Relaxed structures from a DFT study of a Ga vacancy near the interface of Al2O3 on GaN(0001)

They can include metastable forms and reference structures, such as a clean host or a free molecule. Learned potentials proposed many of the starting structures, and made any amorphous part.

A periodic cell (Al52Ga74H4N75O79, charge +1), relaxed in r2SCAN:
284
Lattice="11.4785 0 0 -0.4415 11.47 0 -0.3313 -0.3754 23.6772" pbc="T T T"
N 8.721 2.451 0.123
N 2.503 3.956 0.076
N 10.938 4.784 0.134
N 7.817 5.503 0.117
N 0.791 10.054 0.052
N 6.539 0.142 0.225
N 0.305 1.657 0.18
N 6.944 8.496 0.223
N 4.723 6.151 0.267
N 1.743 7.047 0.342
N 10.052 7.813 0.325
N 3.909 9.294 0.253
N 9.139 10.862 0.298
Ga 5.146 1.434 0.658
Ga 2.132 2.137 0.675
Ga 7.326 3.723 0.677
Ga 10.463 2.999 0.763
Ga 4.27 4.346 0.842
Ga 1.223 5.218 0.788
Ga 9.552 5.992 0.824
Ga 5.674 9.818 0.849
Ga 2.542 10.578 0.754
Ga 10.955 11.305 0.798
Ga 8.294 0.719 0.851
Ga 6.479 6.71 0.862
Ga 3.559 7.5 0.94
Ga 0.359 8.327 0.855
Ga 8.679 9.058 0.907
N 5.163 1.423 2.644
N 2.091 2.151 2.644
N 10.483 2.985 2.715
N 7.306 3.757 2.674
N 1.279 5.239 2.733
N 2.556 10.565 2.719
N 10.956 11.351 2.741
N 8.295 0.716 2.776
N 9.545 6.02 2.778
N 0.425 8.281 2.794
N 8.719 9.072 2.83
N 5.675 9.918 2.778
N 6.232 6.855 2.933
N 3.736 7.465 2.947
Ga 5.503 3.249 3.239
Ga 3.42 0.906 3.327
Ga 2.645 3.927 3.26
Ga 6.518 0.241 3.377
Ga 0.335 1.694 3.352
Ga 8.695 2.516 3.364
Ga 10.941 4.754 3.381
Ga 7.743 5.504 3.394
Ga 1.759 6.983 3.43
Ga 10.078 7.794 3.406
Ga 3.941 9.396 3.423
Ga 0.804 10.093 3.414
Ga 9.178 10.892 3.403
N 4.826 6.482 3.468
Ga 6.936 8.644 3.462
N 4.806 6.449 5.03
N 5.625 3.286 5.212
N 2.57 4.025 5.234
N 6.526 0.247 5.32
N 3.425 0.969 5.281
N 0.354 1.727 5.304
N 8.738 2.515 5.313
N 10.956 4.781 5.326
N 7.846 5.559 5.317
N 1.694 7.068 5.348
N 10.079 7.836 5.347
N 3.889 9.435 5.348
N 9.198 10.924 5.345
N 6.993 8.675 5.38
N 0.793 10.13 5.351
Ga 4.328 4.583 5.804
Ga 5.178 1.506 5.924
Ga 2.118 2.244 5.941
Ga 7.394 3.771 5.927
Ga 6.564 6.878 5.909
Ga 3.448 7.649 5.911
Ga -0.074 -0.049 5.995
Ga 8.301 0.725 5.965
Ga 10.513 2.994 5.969
Ga 1.244 5.278 5.963
Ga 9.624 6.052 5.964
Ga 0.359 8.348 5.994
Ga 8.781 9.141 5.992
Ga 5.653 9.947 5.992
Ga 2.542 10.68 5.987
N 4.329 4.586 7.767
N 6.54 6.855 7.847
N -0.062 -0.062 7.945
N 8.305 0.705 7.911
N 5.178 1.501 7.869
N 2.11 2.244 7.902
N 10.526 2.984 7.924
N 7.414 3.773 7.87
N 1.229 5.289 7.927
N 9.616 6.051 7.906
N 3.451 7.608 7.853
N 0.363 8.341 7.938
N 8.785 9.126 7.932
N 5.644 9.931 7.921
N 2.539 10.666 7.924
Ga 8.743 2.491 8.531
Ga 5.632 3.288 8.468
Ga 2.594 4.022 8.503
Ga 7.845 5.561 8.532
Ga 4.782 6.342 8.473
Ga 6.991 8.657 8.509
Ga 3.874 9.402 8.534
Ga 6.519 0.258 8.555
Ga 3.43 0.973 8.571
Ga 0.362 1.706 8.618
Ga 10.916 4.777 8.567
Ga 1.696 7.082 8.554
Ga 10.08 7.816 8.588
Ga 0.798 10.115 8.618
Ga 9.207 10.919 8.588
N 5.632 3.291 10.397
N 4.792 6.349 10.389
N 7 8.693 10.437
N 6.495 0.285 10.497
N 3.405 0.954 10.522
N 8.745 2.488 10.464
N 2.616 4.007 10.467
N 10.887 4.77 10.536
N 7.82 5.562 10.494
N 1.712 7.055 10.537
N 10.08 7.778 10.536
N 3.861 9.401 10.469
N 9.226 10.918 10.532
N 0.355 1.665 10.612
N 0.809 10.046 10.577
Ga 7.394 3.75 11.038
Ga 1.236 5.241 10.988
Ga 5.643 9.952 11.05
Ga 10.482 2.956 11.133
Ga 4.385 4.587 11.058
Ga 6.523 6.897 11.057
Ga 3.5 7.614 11.078
Ga 8.785 9.137 11.093
Ga 8.287 0.707 11.172
Ga 5.152 1.555 11.152
Ga 2.133 2.245 11.186
Ga 0.352 8.259 11.248
Ga 2.547 10.64 11.203
Ga -0.057 -0.17 11.306
Ga 9.544 6.042 11.261
H 8.321 0.671 12.706
O 1.102 5.046 12.818
O 6.599 7.397 12.823
O 4.801 1.948 12.928
O 7.318 3.387 12.86
O 4.772 4.788 12.903
O 3.896 7.522 12.876
O 9.088 8.978 12.922
O 5.353 10.009 12.866
O 1.845 2.476 13.025
O 10.398 3.015 13.069
O 9.044 6.137 13.12
O -0.235 10.729 13.102
O 2.569 10.843 13.087
O 0.235 7.866 13.152
Al 5.608 3.315 13.736
Al 8.158 7.681 13.656
Al 0.515 3.604 13.78
Al 5.314 8.394 13.796
Al 8.726 2.899 13.877
Al 4.037 6.081 13.904
Al 0.845 6.391 13.93
Al 4.18 10.901 13.927
Al 10.585 9.217 14.07
Al 1.146 11.137 14.325
Al 2.845 2.4 14.51
O 2.439 6.197 14.747
O 8.661 1.329 14.756
O -0.278 5.238 14.824
O 6.979 8.621 14.849
Al 9.348 5.731 14.899
O 5.536 0.476 15.008
O 4.124 3.589 14.988
O 4.269 9.427 14.963
O 5.092 6.863 15.053
O 9.646 7.616 15.099
O 3.047 0.746 15.214
O 0.433 0.776 15.208
O 6.659 2.972 15.214
O 8.979 4.017 15.175
O 0.716 9.61 15.237
O 9.453 10.251 15.226
O 1.363 3.145 15.344
Al 10.157 0.511 15.381
Al 7.027 1.172 15.591
O 7.537 5.94 15.661
Al 7.97 9.639 15.941
Al 6.509 7.318 16.121
Al 7.461 4.218 16.278
Al 4.499 0.835 16.497
Al 2.437 6.495 16.494
Al 0.636 1.997 16.648
Al -0.134 5.091 16.633
O 7.248 11.083 16.56
Al 4.325 3.952 16.718
Al 4.087 9.158 16.651
O 10.327 1.489 16.84
O 2.616 8.212 16.84
O 0.747 6.561 16.856
Al 0.972 9.038 16.888
O 9.745 5.818 16.98
Al 9.615 7.601 17.013
O 7.972 8.272 17.087
O 6.146 1.434 17.21
O 3.803 2.357 17.283
O 5.908 4.51 17.353
O 3.199 5.195 17.412
O 5.338 8.05 17.354
O 10.756 8.889 17.445
O 0.066 3.597 17.526
O 3.982 10.744 17.466
O 8.49 3.814 17.777
Al 9.504 2.429 18.046
Al 7.119 0.334 18.081
O 1.514 1.393 18.15
O 1.549 9.819 18.481
Al 9.05 5.353 18.706
O 8.472 1.146 18.769
Al 3.267 2.285 18.965
O 9.684 7.211 19.029
Al 5.062 7.648 19.059
Al 10.253 9.28 19.125
Al 1.517 -0.056 19.207
Al 5.876 4.614 19.171
O 5.894 10.764 19.271
O -0.65 11.006 19.299
Al 0.295 3.458 19.391
O 2.132 3.657 19.403
Al 2.917 5.304 19.386
O 4.636 5.982 19.411
O 3.736 8.774 19.445
O 8.666 10.091 19.417
Al 4.079 10.613 19.369
O 10.534 2.191 19.501
O 10.675 4.94 19.498
O 1.649 6.616 19.466
O 3.392 0.567 19.62
Al 9.846 0.48 19.697
O 4.8 3.249 19.676
O 7.509 5.189 19.716
Al 1.933 8.42 19.669
Al -0.215 6.653 19.846
Al 7.089 9.654 19.906
O 6.459 8.064 19.986
O 0.103 8.492 20.102
O 1.567 -0.324 21.139
O 0.511 3.591 21.33
O 3.033 5.118 21.334
O 9.304 0.611 21.432
O 6.709 2.051 21.365
O 3.964 10.561 21.356
Al 5.215 2.911 21.536
O 2.027 8.598 21.504
O 3.397 2.247 21.563
O 8.927 3.851 21.617
O 5.788 4.739 21.582
Al 7.573 5.118 21.647
O 10.784 6.31 21.591
Al 3.157 0.411 21.67
O 7.217 9.714 21.684
Al 2.221 3.607 21.848
O 8.013 6.892 21.764
O 4.813 7.57 21.828
O 10.016 9.239 21.773
Al 0.463 9.554 21.775
Al 8.325 2.114 21.912
Al 10.589 4.509 21.915
Al 6.609 8.022 21.932
Al 4.457 5.83 22.064
Al 3.649 8.944 22.056
Al 9.623 7.507 22.173
Al 8.748 10.45 22.152
H -0.06 1.26 22.836
H 6.247 -0.267 22.881
H 1.491 6.747 23.002
N 3.08 0.457 23.648
N 5.24 2.822 23.666

A periodic cell (Al52Ga74H4N75O79, charge +1, net moment 2 μB), relaxed in r2SCAN:
284
Lattice="11.4785 0 0 -0.4415 11.47 0 -0.3313 -0.3754 23.6772" pbc="T T T"
N 7.864 5.49 0.03
N 0.795 10.084 0.036
N 8.739 2.455 0.104
N 2.514 4.001 0.052
N 10.95 4.783 0.115
N 6.963 8.556 0.142
N 6.541 0.17 0.229
N 0.333 1.683 0.184
N 4.75 6.256 0.175
N 1.682 7.056 0.237
N 3.908 9.366 0.177
N 10.042 7.829 0.293
N 9.154 10.887 0.28
Ga 5.16 1.479 0.66
Ga 2.155 2.192 0.683
Ga 7.356 3.732 0.658
Ga 4.305 4.451 0.69
Ga 6.557 6.745 0.727
Ga 2.545 10.625 0.732
Ga 8.302 0.731 0.843
Ga 10.474 3.006 0.757
Ga 1.221 5.237 0.781
Ga 9.576 6 0.793
Ga 3.484 7.569 0.778
Ga 0.341 8.354 0.824
Ga 5.669 9.827 0.814
Ga 10.966 11.333 0.788
Ga 8.684 9.084 0.877
N 4.245 4.243 2.62
N 5.188 1.435 2.659
N 2.101 2.195 2.663
N 10.503 2.969 2.715
N 7.405 3.723 2.67
N 1.219 5.262 2.733
N 6.755 6.855 2.66
N 3.266 7.729 2.69
N 2.535 10.634 2.705
N 10.955 11.372 2.734
N 8.292 0.692 2.774
N 9.621 6.012 2.75
N 0.345 8.333 2.765
N 8.726 9.099 2.805
N 5.649 9.865 2.758
Ga 3.431 0.949 3.342
Ga 6.519 0.192 3.372
Ga 0.345 1.691 3.359
Ga 8.737 2.477 3.372
Ga 5.683 3.192 3.35
Ga 2.498 3.969 3.377
Ga 10.938 4.738 3.389
Ga 7.868 5.46 3.382
Ga 1.626 7.022 3.418
Ga 10.049 7.802 3.392
Ga 6.957 8.618 3.43
Ga 3.886 9.411 3.396
Ga 0.794 10.114 3.403
Ga 9.185 10.892 3.4
N 6.521 0.182 5.318
N 3.424 0.943 5.3
N 0.345 1.692 5.315
N 8.741 2.471 5.327
N 5.652 3.22 5.295
N 2.53 3.983 5.319
N 10.945 4.747 5.34
N 7.856 5.51 5.319
N 1.652 7.04 5.349
N 10.058 7.807 5.34
N 3.868 9.372 5.331
N 0.783 10.106 5.345
N 9.186 10.885 5.346
N 6.969 8.601 5.356
N 4.758 6.299 5.538
Ga 4.304 4.456 5.923
Ga 11.39 -0.082 6
Ga 8.291 0.683 5.972
Ga 5.187 1.44 5.957
Ga 2.096 2.194 5.983
Ga 10.509 2.961 5.988
Ga 7.412 3.733 5.971
Ga 1.22 5.259 6.008
Ga 9.622 6.023 5.977
Ga 6.58 6.811 5.962
Ga 3.393 7.608 5.964
Ga 0.333 8.329 5.998
Ga 8.755 9.101 5.986
Ga 5.636 9.878 5.982
Ga 2.536 10.642 5.984
N 8.293 0.67 7.919
N 5.175 1.452 7.897
N 2.095 2.201 7.936
N 10.519 2.952 7.944
N 7.416 3.739 7.91
N 4.313 4.509 7.868
N 9.609 6.021 7.921
N 6.549 6.818 7.902
N 3.42 7.582 7.909
N 0.344 8.315 7.945
N 8.767 9.093 7.929
N 5.632 9.886 7.917
N 2.531 10.633 7.926
N -0.074 -0.094 7.951
N 1.216 5.261 7.966
Ga 5.638 3.232 8.514
Ga 4.768 6.304 8.491
Ga 6.981 8.625 8.53
Ga 6.513 0.209 8.57
Ga 3.422 0.934 8.593
Ga 0.348 1.669 8.639
Ga 8.741 2.45 8.554
Ga 2.567 3.978 8.552
Ga 10.903 4.747 8.592
Ga 7.848 5.525 8.572
Ga 1.669 7.058 8.59
Ga 10.065 7.789 8.598
Ga 3.862 9.374 8.554
Ga 0.788 10.086 8.624
Ga 9.196 10.883 8.59
N 5.631 3.256 10.434
N 4.781 6.324 10.409
N 6.486 0.256 10.512
N 3.399 0.927 10.541
N 8.741 2.453 10.486
N 2.602 3.978 10.505
N 7.815 5.535 10.526
N 10.069 7.755 10.545
N 6.989 8.669 10.454
N 3.853 9.379 10.486
N 9.217 10.889 10.532
N 0.345 1.637 10.628
N 10.876 4.745 10.56
N 1.697 7.032 10.565
N 0.8 10.021 10.582
Ga 1.225 5.218 11.012
Ga 7.393 3.72 11.057
Ga 4.378 4.562 11.074
Ga 6.51 6.871 11.079
Ga 3.49 7.59 11.094
Ga 8.774 9.113 11.103
Ga 5.633 9.927 11.07
Ga 8.28 0.671 11.19
Ga 5.142 1.525 11.18
Ga 2.123 2.214 11.206
Ga 10.476 2.929 11.152
Ga 2.536 10.614 11.215
Ga 9.537 6.022 11.285
Ga 0.339 8.241 11.263
Ga -0.511 11.274 11.308
H 8.312 0.611 12.722
O 1.108 5.034 12.84
O 6.587 7.39 12.838
O 4.773 1.955 12.949
O 7.318 3.367 12.876
O 4.782 4.79 12.91
O 3.885 7.511 12.891
O 9.077 8.968 12.928
O 5.336 10.003 12.881
O 1.834 2.455 13.039
O 10.399 3.007 13.085
O 9.036 6.135 13.136
O -0.247 10.716 13.1
O 2.557 10.837 13.093
O 0.227 7.857 13.164
Al 5.606 3.32 13.746
Al 8.144 7.677 13.67
Al 0.515 3.594 13.795
Al 5.298 8.389 13.811
Al 8.731 2.907 13.889
Al 4.033 6.069 13.92
Al 0.843 6.385 13.942
Al 4.165 10.9 13.943
Al 10.572 9.208 14.078
Al 1.136 11.141 14.314
Al 2.858 2.402 14.509
O 8.658 1.336 14.754
O -0.283 5.238 14.83
O 2.433 6.202 14.761
Al 9.346 5.739 14.915
O 6.967 8.628 14.856
O 5.54 0.477 15.007
O 4.12 3.615 14.987
O 4.252 9.426 14.973
O 5.084 6.862 15.066
O 9.648 7.629 15.103
O 3.054 0.746 15.212
O 0.427 0.785 15.189
O 6.651 2.984 15.226
O 8.977 4.023 15.185
O 0.714 9.621 15.233
O 9.445 10.254 15.224
Al 10.151 0.511 15.375
O 1.373 3.147 15.352
Al 7.026 1.18 15.589
O 7.534 5.951 15.653
Al 7.96 9.649 15.944
Al 6.503 7.325 16.128
Al 7.46 4.23 16.283
Al 4.502 0.848 16.494
Al 2.429 6.505 16.505
Al 0.634 1.994 16.635
Al -0.146 5.089 16.634
O 7.251 11.101 16.56
Al 4.336 3.972 16.717
Al 4.077 9.169 16.662
O 10.329 1.473 16.838
O 0.746 6.54 16.882
O 2.601 8.224 16.854
Al 0.976 9.082 16.887
O 9.736 5.833 16.966
Al 9.617 7.618 17.019
O 7.969 8.281 17.087
O 6.145 1.451 17.205
O 3.809 2.376 17.269
O 5.914 4.537 17.358
O 3.218 5.219 17.419
O 5.331 8.063 17.353
O 10.764 8.908 17.436
O 0.029 3.584 17.51
O 3.979 10.763 17.461
O 8.495 3.829 17.773
Al 9.533 2.457 18.029
Al 7.134 0.371 18.077
O 1.517 1.412 18.13
O 1.554 9.855 18.473
Al 9.056 5.368 18.695
O 8.484 1.185 18.762
Al 3.275 2.315 18.949
O 9.692 7.229 19.01
Al 5.069 7.681 19.062
Al 10.268 9.31 19.114
Al 1.53 -0.021 19.203
Al 5.885 4.638 19.179
O 5.902 10.797 19.253
O -0.632 11.029 19.303
Al 0.302 3.474 19.377
O 2.133 3.68 19.374
Al 2.92 5.327 19.368
O 4.644 6.014 19.43
O 3.746 8.815 19.439
O 8.682 10.126 19.366
Al 4.089 10.658 19.357
O 10.551 2.206 19.493
O 10.695 4.963 19.462
O 1.664 6.646 19.456
O 3.391 0.605 19.602
Al 1.938 8.449 19.648
Al 9.86 0.505 19.677
O 4.803 3.273 19.661
O 7.524 5.211 19.702
Al -0.203 6.673 19.82
O 6.493 8.097 19.941
Al 7.109 9.691 19.862
O 0.109 8.511 20.083
O 1.577 -0.281 21.139
O 6.73 2.078 21.334
O 0.521 3.613 21.306
O 3.033 5.146 21.307
O 3.981 10.628 21.327
O 9.327 0.632 21.413
Al 5.236 2.932 21.524
O 5.8 4.766 21.541
O 2.036 8.647 21.473
O 3.407 2.285 21.552
O 8.954 3.855 21.575
Al 7.598 5.128 21.63
O 10.786 6.322 21.564
O 7.236 9.762 21.636
Al 3.163 0.459 21.666
O 8.018 6.917 21.727
O 10.023 9.261 21.748
Al 2.225 3.638 21.831
O 4.83 7.638 21.754
Al 0.472 9.589 21.758
Al 8.345 2.13 21.888
Al 10.6 4.519 21.901
Al 6.632 8.071 21.875
Al 4.476 5.894 21.962
Al 3.665 9.007 21.993
Al 9.626 7.526 22.14
Al 8.762 10.478 22.135
H -0.022 1.287 22.839
H 6.246 -0.235 22.884
H 1.334 6.705 22.893
N 3.092 0.51 23.649
N 5.268 2.853 23.633

A periodic cell (Al52Ga74H4N75O79, charge -1, net moment 2 μB), relaxed in r2SCAN:
284
Lattice="11.4785 0 0 -0.4415 11.47 0 -0.3313 -0.3754 23.6772" pbc="T T T"
N 7.864 5.49 0.021
N 0.798 10.081 0.04
N 8.743 2.451 0.106
N 2.512 4 0.059
N 10.952 4.78 0.13
N 6.962 8.554 0.139
N 6.542 0.169 0.234
N 0.336 1.68 0.194
N 4.75 6.253 0.153
N 1.688 7.053 0.244
N 3.911 9.359 0.187
N 10.046 7.826 0.296
N 9.156 10.882 0.287
Ga 5.163 1.49 0.685
Ga 2.16 2.199 0.717
Ga 7.35 3.733 0.672
Ga 6.539 6.737 0.748
Ga 10.476 3.001 0.777
Ga 4.31 4.451 0.775
Ga 1.23 5.236 0.808
Ga 9.571 5.996 0.813
Ga 3.5 7.547 0.819
Ga 0.351 8.345 0.843
Ga 5.67 9.825 0.832
Ga 2.553 10.623 0.754
Ga 10.969 11.331 0.806
Ga 8.301 0.728 0.856
Ga 8.68 9.075 0.893
N 4.275 4.356 2.638
N 5.2 1.426 2.666
N 2.089 2.191 2.677
N 10.498 2.965 2.725
N 7.4 3.718 2.667
N 1.22 5.257 2.744
N 6.742 6.849 2.658
N 3.294 7.709 2.705
N 2.541 10.633 2.715
N 10.953 11.366 2.745
N 8.294 0.688 2.781
N 9.614 6.005 2.76
N 0.346 8.325 2.776
N 8.724 9.095 2.814
N 5.655 9.86 2.767
Ga 3.437 0.959 3.339
Ga 5.615 3.253 3.323
Ga 2.588 3.995 3.349
Ga 6.511 0.193 3.375
Ga 0.354 1.693 3.365
Ga 8.722 2.482 3.375
Ga 10.948 4.739 3.394
Ga 7.837 5.463 3.387
Ga 1.665 7.015 3.421
Ga 10.051 7.796 3.397
Ga 6.946 8.592 3.439
Ga 3.888 9.382 3.404
Ga 0.801 10.107 3.407
Ga 9.184 10.885 3.406
N 6.521 0.187 5.326
N 3.425 0.947 5.304
N 0.347 1.695 5.324
N 8.74 2.474 5.332
N 5.647 3.23 5.292
N 2.54 3.99 5.316
N 10.945 4.75 5.348
N 7.853 5.517 5.325
N 10.062 7.81 5.348
N 3.868 9.379 5.341
N 4.767 6.329 5.446
N 1.659 7.047 5.357
N 6.974 8.604 5.366
N 0.785 10.109 5.352
N 9.188 10.886 5.354
Ga 5.187 1.465 5.944
Ga 4.328 4.553 5.872
Ga 6.507 6.798 5.939
Ga 3.453 7.563 5.939
Ga -0.084 -0.079 5.996
Ga 8.289 0.686 5.966
Ga 2.11 2.218 5.967
Ga 10.509 2.965 5.981
Ga 7.397 3.742 5.955
Ga 1.236 5.26 5.99
Ga 9.611 6.024 5.971
Ga 0.347 8.323 5.992
Ga 8.749 9.096 5.983
Ga 5.635 9.877 5.975
Ga 2.546 10.643 5.979
N 8.294 0.674 7.922
N 5.176 1.454 7.898
N 2.095 2.206 7.936
N 10.518 2.955 7.946
N 7.416 3.743 7.91
N 4.312 4.506 7.867
N 9.613 6.024 7.923
N 6.564 6.826 7.914
N 3.411 7.596 7.921
N 0.343 8.32 7.949
N 8.77 9.099 7.934
N 5.633 9.889 7.922
N 2.531 10.641 7.93
N -0.073 -0.09 7.955
N 1.218 5.265 7.967
Ga 4.769 6.308 8.444
Ga 8.736 2.458 8.543
Ga 5.628 3.244 8.498
Ga 2.58 3.985 8.534
Ga 6.981 8.62 8.519
Ga 3.859 9.37 8.544
Ga 6.51 0.211 8.558
Ga 3.424 0.942 8.581
Ga 0.352 1.675 8.626
Ga 10.909 4.752 8.578
Ga 7.844 5.534 8.558
Ga 1.678 7.064 8.576
Ga 10.066 7.792 8.587
Ga 0.792 10.088 8.613
Ga 9.196 10.886 8.58
N 5.632 3.259 10.434
N 4.782 6.328 10.395
N 6.487 0.259 10.509
N 3.399 0.933 10.542
N 8.74 2.457 10.485
N 2.6 3.98 10.505
N 7.817 5.536 10.527
N 10.07 7.758 10.546
N 6.991 8.676 10.456
N 3.854 9.386 10.49
N 9.218 10.893 10.53
N 0.347 1.641 10.629
N 10.876 4.747 10.558
N 1.694 7.034 10.569
N 0.803 10.025 10.582
Ga 7.39 3.724 11.049
Ga 1.226 5.22 11
Ga 10.475 2.932 11.139
Ga 4.378 4.57 11.054
Ga 6.508 6.874 11.056
Ga 3.493 7.59 11.073
Ga 8.774 9.116 11.092
Ga 5.634 9.931 11.06
Ga 8.28 0.675 11.178
Ga 5.145 1.53 11.17
Ga 2.125 2.221 11.2
Ga 2.539 10.62 11.207
Ga 9.535 6.023 11.272
Ga 0.34 8.242 11.253
Ga -0.509 11.277 11.296
H 8.315 0.621 12.713
O 1.099 5.03 12.836
O 6.581 7.384 12.83
O 7.313 3.375 12.877
O 4.763 4.781 12.912
O 3.88 7.513 12.883
O 9.073 8.968 12.925
O 5.343 10.002 12.88
O 4.789 1.938 12.951
O 1.836 2.457 13.044
O 10.393 3.004 13.083
O 9.034 6.136 13.138
O -0.249 10.71 13.094
O 2.559 10.845 13.097
O 0.223 7.86 13.169
Al 5.599 3.317 13.741
Al 8.138 7.674 13.655
Al 0.509 3.591 13.787
Al 5.295 8.383 13.799
Al 8.726 2.906 13.881
Al 4.023 6.072 13.91
Al 0.833 6.381 13.934
Al 4.172 10.895 13.934
Al 10.568 9.205 14.067
Al 1.13 11.149 14.302
Al 2.843 2.409 14.524
O 8.644 1.336 14.751
O -0.293 5.238 14.827
O 2.423 6.204 14.757
Al 9.337 5.74 14.915
O 6.964 8.621 14.851
O 5.524 0.473 15.017
O 4.116 3.603 15
O 4.25 9.421 14.97
O 5.079 6.858 15.058
O 9.649 7.629 15.105
O 0.407 0.797 15.157
O 3.031 0.759 15.23
O 6.641 2.982 15.229
O 8.971 4.019 15.182
O 0.713 9.641 15.236
O 9.439 10.249 15.216
Al 10.137 0.506 15.359
O 1.356 3.154 15.358
Al 7.014 1.179 15.591
O 7.523 5.942 15.655
Al 7.957 9.641 15.94
Al 6.497 7.319 16.122
Al 7.457 4.222 16.291
Al 4.487 0.846 16.504
Al 2.417 6.495 16.505
Al 0.621 1.971 16.627
Al -0.163 5.062 16.631
O 7.245 11.094 16.555
Al 4.344 3.965 16.73
Al 4.067 9.16 16.659
O 10.319 1.433 16.837
O 2.581 8.221 16.84
O 0.745 6.49 16.907
Al 0.977 9.114 16.891
O 9.725 5.829 16.956
Al 9.62 7.615 17.021
O 7.968 8.274 17.081
O 6.142 1.443 17.21
O 3.811 2.374 17.293
O 5.325 8.056 17.346
O 5.922 4.525 17.376
O 3.23 5.221 17.41
O 10.769 8.907 17.435
O -0.024 3.546 17.5
O 3.973 10.754 17.456
O 8.504 3.818 17.77
Al 9.563 2.459 18.022
Al 7.143 0.37 18.078
O 1.49 1.378 18.101
O 1.555 9.858 18.476
Al 9.061 5.362 18.691
O 8.493 1.188 18.755
Al 3.322 2.33 18.993
O 9.696 7.231 18.998
Al 5.069 7.68 19.063
Al 10.266 9.3 19.121
Al 1.529 -0.017 19.206
Al 5.895 4.642 19.212
O 5.902 10.796 19.249
O 2.132 3.677 19.331
O 8.675 10.122 19.341
O -0.633 11.017 19.318
Al 0.307 3.472 19.381
O 10.712 4.968 19.425
Al 2.924 5.322 19.37
O 4.645 6.013 19.416
O 3.743 8.814 19.414
Al 4.085 10.654 19.359
O 10.562 2.197 19.501
O 1.674 6.645 19.458
O 3.39 0.602 19.587
Al 9.859 0.501 19.678
O 4.814 3.271 19.674
O 7.542 5.213 19.701
Al 1.941 8.449 19.653
Al -0.197 6.667 19.814
O 6.499 8.096 19.93
Al 7.111 9.689 19.863
O 0.114 8.501 20.079
O 1.579 -0.281 21.139
O 6.745 2.089 21.316
O 0.532 3.632 21.296
O 3.043 5.13 21.29
O 3.973 10.622 21.32
O 9.323 0.624 21.41
O 3.394 2.281 21.529
O 5.81 4.776 21.51
O 2.041 8.652 21.47
Al 5.251 2.933 21.57
O 8.97 3.855 21.573
O 10.778 6.312 21.553
O 7.242 9.76 21.63
Al 3.16 0.457 21.692
Al 7.608 5.13 21.652
O 8.023 6.923 21.72
O 4.827 7.642 21.73
O 10.024 9.259 21.737
Al 0.477 9.592 21.774
Al 8.351 2.131 21.899
Al 2.229 3.641 21.868
Al 10.609 4.515 21.933
Al 6.631 8.07 21.887
Al 4.475 5.892 21.973
Al 3.665 9.004 22.017
Al 8.764 10.475 22.149
Al 9.629 7.522 22.151
H -0.017 1.284 22.85
H 6.247 -0.235 22.89
H 1.349 6.7 22.901
N 5.268 2.857 23.612
N 3.094 0.51 23.654
